Relaxed point defects in TeCu2Cl2 (R3)

Each is one defect in a periodic cell, named by the atoms that it adds and removes. Nearby atoms may have rearranged, and its site needn't be the most stable one. Unless it was free, the lattice is the bulk crystal's, which may come from another functional.

Cl in place of one Te atom (Cl25Cu24Te11, charge -3), loosely relaxed in r2SCAN+rVV10:
60
Lattice="7.5173 -4.3401 -7.8886 0 8.6803 -7.8886 7.5173 4.3401 7.8886" pbc="T T T"
Cu 5.46 5.093 -13.121
Cl 9.484 5.463 -11.071
Cl 7.319 2.2 -11.049
Cl 5.76 5.61 -10.945
Cu 9.247 3.334 -10.29
Cu 5.537 3.414 -10.327
Cu 7.882 6.698 -10.075
Te 8.804 0.059 -8.383
Cu 12.865 7.623 -8.351
Te 10.396 7.82 -8.411
Cu 7.7 -2.207 -8.338
Te 3.185 5.34 -8.31
Cu 1.752 7.421 -8.249
Cl 5.827 2.842 -8.069
Cl 9.689 3.649 -8.061
Cl 7.197 6.271 -7.893
Cu 7.943 2.148 -7.435
Cu 5.385 5.058 -7.262
Cu 9.463 5.828 -7.254
Cl 7.146 -2.213 -6.078
Cl 13.465 7.299 -6.066
Cl 2.187 7.944 -6.007
Cu 9.331 -2.843 -5.49
Cu 0.433 6.473 -5.395
Cl 7.375 2.393 -5.223
Cl 5.679 5.798 -5.07
Cl 9.684 5.156 -5.035
Te 3.144 3.27 -4.359
Cu 5.625 3.525 -4.397
Cu 7.795 6.416 -4.449
Cu 9.494 2.925 -4.334
Te 8.83 8.712 -4.337
Te 10.485 0.658 -4.135
Cu 12.831 0.87 -3.47
Cu 1.813 1.48 -3.326
Cu 7.966 10.802 -3.345
Cl 7.122 0.066 -2.644
Te 3.126 5.56 -2.464
Te 10.607 7.457 -2.377
Cl 5.732 3.109 -2.132
Cl 7.195 6.475 -2.142
Cl 9.453 3.373 -2.033
Cu 7.715 1.911 -1.562
Cu 5.329 5.317 -1.469
Cu 9.28 5.59 -1.421
Cl 13.287 1.266 -1.222
Cl 2.088 0.883 -1.116
Cl 7.257 10.845 -1.146
Cl 7.348 2.095 0.729
Cl 9.619 5.176 0.824
Cl 5.778 5.682 0.758
Te 3.198 3.341 1.513
Cu 5.714 3.453 1.528
Cu 7.767 6.429 1.536
Te 10.771 1.003 1.614
Cu 9.321 3.026 1.575
Te 8.774 8.7 1.552
Cl 5.98 2.932 3.757
Cl 9.633 3.641 3.846
Cl 7.181 6.441 3.786

Cl in place of one Te atom (Cl25Cu24Te11, charge +2, atomic moments summing to 0.9 μB), loosely relaxed in r2SCAN+rVV10:
60
Lattice="7.5173 -4.3401 -7.8886 0 8.6803 -7.8886 7.5173 4.3401 7.8886" pbc="T T T"
Cu 5.554 5.044 -13.148
Cl 7.33 2.241 -11.009
Cl 9.456 5.494 -11.003
Cl 5.654 5.725 -10.984
Cu 9.241 3.325 -10.265
Cu 5.564 3.52 -10.284
Cu 7.562 6.719 -10.2
Cu 7.78 -2.26 -8.393
Te 8.715 0.11 -8.379
Te 3.142 5.344 -8.262
Cu 1.791 7.494 -8.245
Te 10.577 7.797 -8.211
Cu 13.131 7.81 -8.179
Cl 5.839 2.903 -8.076
Cl 9.705 3.684 -8.063
Cl 7.154 6.412 -7.977
Cu 7.957 2.278 -7.412
Cu 5.409 5.055 -7.291
Cu 9.319 5.875 -7.305
Cl 7.122 -2.2 -6.137
Cl 13.392 7.217 -6.005
Cl 2.106 7.996 -6.021
Cu 9.2 -2.814 -5.346
Cu 0.44 6.489 -5.317
Cl 7.301 2.251 -5.22
Cl 9.552 5.219 -5.09
Cl 5.614 5.744 -5.123
Te 10.81 1.133 -4.594
Cu 9.278 3.05 -4.408
Te 3.118 3.26 -4.352
Cu 5.659 3.556 -4.357
Cu 7.674 6.374 -4.377
Te 8.741 8.649 -4.222
Cu 12.965 0.744 -3.474
Cu 1.753 1.432 -3.36
Cu 7.875 10.8 -3.372
Cl 8.235 0.105 -2.671
Te 3.106 5.444 -2.425
Te 10.579 7.503 -2.302
Cl 5.74 2.849 -2.168
Cl 9.501 3.405 -2.139
Cl 7.131 6.329 -2.135
Cu 7.769 1.933 -1.512
Cu 5.337 5.026 -1.436
Cu 9.208 5.607 -1.376
Cl 13.32 1.213 -1.264
Cl 2.172 0.929 -1.162
Cl 7.327 10.881 -1.14
Cl 7.35 2.019 0.72
Cl 5.779 5.581 0.739
Cl 9.606 5.14 0.81
Te 3.095 3.351 1.542
Cu 5.707 3.415 1.526
Cu 7.76 6.395 1.503
Cu 9.187 3.03 1.607
Te 8.778 8.707 1.588
Te 10.707 0.955 1.734
Cl 5.824 2.818 3.743
Cl 7.176 6.411 3.743
Cl 9.58 3.58 3.816

Cl in place of one Te atom (Cl25Cu24Te11, charge -2, atomic moments summing to 0.9 μB), relaxed in r2SCAN+rVV10:
60
Lattice="7.5173 -4.3401 -7.8886 0 8.6803 -7.8886 7.5173 4.3401 7.8886" pbc="T T T"
Cu 5.474 5.102 -13.121
Cl 7.347 2.209 -11.01
Cl 9.485 5.481 -11.024
Cl 5.717 5.677 -10.939
Cu 5.552 3.449 -10.344
Cu 9.266 3.342 -10.249
Cu 7.754 6.668 -10.077
Te 8.765 0.071 -8.389
Te 10.444 7.812 -8.389
Cu 7.713 -2.212 -8.332
Te 3.174 5.366 -8.294
Cu 1.751 7.455 -8.253
Cu 12.892 7.57 -8.286
Cl 5.831 2.889 -8.08
Cl 9.693 3.66 -8.029
Cl 7.191 6.356 -7.887
Cu 7.934 2.169 -7.439
Cu 5.393 5.096 -7.283
Cu 9.462 5.843 -7.256
Cl 7.131 -2.175 -6.077
Cl 13.481 7.299 -6.022
Cl 2.179 7.987 -6.017
Cu 9.276 -2.821 -5.417
Cu 0.471 6.492 -5.347
Cl 7.348 2.406 -5.233
Cl 5.649 5.777 -5.073
Cl 9.674 5.215 -5.031
Cu 9.413 3.015 -4.406
Te 3.103 3.266 -4.357
Cu 5.585 3.518 -4.375
Cu 7.742 6.42 -4.436
Te 10.676 0.898 -4.305
Te 8.796 8.702 -4.323
Cu 12.974 0.703 -3.4
Cu 1.753 1.454 -3.372
Cu 7.932 10.785 -3.33
Cl 7.578 0.094 -2.843
Te 3.131 5.539 -2.434
Te 10.607 7.464 -2.366
Cl 5.712 2.982 -2.135
Cl 9.417 3.37 -2.083
Cl 7.18 6.433 -2.145
Cu 7.704 1.842 -1.502
Cu 5.358 5.201 -1.471
Cu 9.27 5.586 -1.421
Cl 13.309 1.231 -1.2
Cl 2.097 0.911 -1.143
Cl 7.267 10.832 -1.124
Cl 7.324 2.023 0.744
Cl 9.62 5.169 0.813
Cl 5.822 5.605 0.754
Cu 9.316 3.016 1.528
Te 3.139 3.345 1.519
Cu 5.673 3.399 1.524
Cu 7.785 6.446 1.539
Te 10.765 1.001 1.616
Te 8.788 8.728 1.558
Cl 5.895 2.83 3.764
Cl 9.541 3.625 3.815
Cl 7.134 6.476 3.775
